Relaxed structures: R-3c IrF3(01-12) on Pnna SnWO4(010)

1 cell of IrF3(01-12) on 1 of SnWO4(010), with [2-1-10] along [001]; the film is strained by +4.2% and +1.9% in the plane and −0.7% along its normal. The learned potential PET-MAD placed the film on the substrate, for up to three pairs of terminations. DFT then relaxed up to 6 Å on each side of the interface, with the rest of the substrate held and the rest of the film rigid, and the same atoms of each slab alone.

The interface (36 F, 12 Ir, 32 O, 8 Sn and 8 W atoms), relaxed in r2SCAN+rVV10:
96
Lattice="4.9797 0 0 0 5.5638 0 0 0 57.6" pbc="T T F"
Sn 3.763 3.904 6.527
O 4.376 2.086 7.376
O 0.465 4.723 7.424
O 2.319 0.748 8.508
O 2.748 3.66 8.464
W 3.699 1.724 9.04
W 1.234 4.558 9.083
O 4.814 0.427 9.618
O 0.26 3.183 9.65
O 2.979 2.248 10.711
O 1.988 5.019 10.774
Sn 1.387 1.391 11.942
Sn 3.593 4.173 11.942
O 2.982 0.553 13.158
O 1.998 3.335 13.158
O 0.001 2.081 14.301
O 4.978 4.863 14.301
W 3.735 0.894 14.858
W 1.245 3.675 14.858
O 2.489 2.081 15.416
O 2.491 4.863 15.416
O 4.487 0.553 16.559
O 0.492 3.335 16.559
Sn 1.103 1.391 17.775
Sn 3.877 4.173 17.775
O 4.487 2.229 18.992
O 0.492 5.011 18.992
O 2.489 0.701 20.134
O 2.491 3.483 20.134
W 3.735 1.888 20.692
W 1.245 4.67 20.692
O 0.001 0.701 21.249
O 4.978 3.483 21.249
O 2.982 2.229 22.392
O 1.998 5.011 22.392
Sn 1.387 1.391 23.609
Sn 3.593 4.173 23.609
O 2.972 0.572 24.828
O 2.025 3.267 24.849
O 0.209 5.206 25.849
O 4.712 2.392 25.89
W 3.767 1.016 26.497
W 1.292 3.903 26.468
O 2.702 4.82 27.03
O 2.3 1.938 27.265
O 0.512 3.539 28.049
O 4.652 0.813 28.101
Sn 1.144 1.82 29.035
F 2.096 5.481 29.613
F 4.555 4.277 30.79
F 3.745 1.562 30.929
Ir 0.498 2.529 31.378
Ir 2.937 5.355 31.445
F 2.108 3.59 31.979
F 1.344 0.837 32.102
F 3.843 5.46 33.233
F 4.593 2.828 33.254
F 2.132 1.973 34.449
F 1.347 4.752 34.437
Ir 2.985 0.222 35.024
Ir 0.491 3.014 35.027
F 4.629 1.267 35.613
F 3.832 4.049 35.61
F 2.103 0.458 36.809
F 1.379 3.241 36.808
F 3.839 2.427 37.996
F 4.628 5.212 38
Ir 2.987 0.685 38.592
Ir 0.496 3.466 38.592
F 1.342 1.719 39.178
F 2.139 4.5 39.181
F 3.869 0.911 40.376
F 4.593 3.692 40.377
F 1.349 0.097 41.564
F 2.138 2.882 41.568
Ir 2.986 1.136 42.16
Ir 0.497 3.919 42.16
F 4.629 2.17 42.749
F 3.832 4.953 42.746
F 2.103 1.362 43.945
F 1.379 4.145 43.944
F 4.628 0.552 45.136
F 3.839 3.331 45.132
Ir 2.98 1.597 45.738
Ir 0.496 4.378 45.734
F 1.352 2.643 46.337
F 2.122 5.423 46.336
F 3.876 1.851 47.535
F 4.641 4.631 47.533
F 1.44 1.079 48.761
F 2.225 3.852 48.767
Ir 3.103 2.105 49.332
Ir 0.595 4.901 49.343
F 3.973 0.391 49.96
F 4.708 3.171 49.976
F 1.424 5.176 51.039

The strained slab of R-3c IrF3(01-12) alone (36 F and 12 Ir atoms), relaxed in r2SCAN+rVV10:
48
Lattice="4.9797 0 0 0 5.5638 0 0 0 34.56" pbc="T T F"
F 1.985 5.065 6.674
F 3.754 1.471 7.714
F 4.421 4.237 7.708
Ir 0.357 2.561 8.345
Ir 2.859 5.334 8.352
F 1.269 0.857 8.972
F 1.981 3.617 8.954
F 3.846 0.03 10.145
F 4.578 2.79 10.16
F 2.14 2.019 11.352
F 1.351 4.796 11.352
Ir 2.992 0.271 11.927
Ir 0.502 3.051 11.927
F 4.63 1.311 12.518
F 3.834 4.094 12.514
F 2.105 0.503 13.713
F 1.381 3.286 13.713
F 3.84 2.472 14.901
F 4.63 5.256 14.905
Ir 2.989 0.73 15.496
Ir 0.497 3.511 15.496
F 1.344 1.764 16.082
F 2.14 4.545 16.085
F 3.871 0.955 17.28
F 4.595 3.737 17.281
F 1.35 0.142 18.468
F 2.14 2.926 18.473
Ir 2.987 1.181 19.064
Ir 0.499 3.964 19.064
F 3.834 4.997 19.65
F 4.63 2.215 19.653
F 2.105 1.406 20.849
F 1.381 4.189 20.848
F 4.63 0.596 22.04
F 3.84 3.376 22.036
Ir 2.982 1.642 22.642
Ir 0.497 4.423 22.639
F 1.353 2.687 23.242
F 2.123 5.468 23.24
F 3.878 1.896 24.439
F 4.642 4.676 24.438
F 1.442 1.124 25.665
F 2.226 3.896 25.671
Ir 3.104 2.149 26.237
Ir 0.597 4.945 26.248
F 3.975 0.435 26.864
F 4.71 3.216 26.881
F 1.425 5.221 27.943
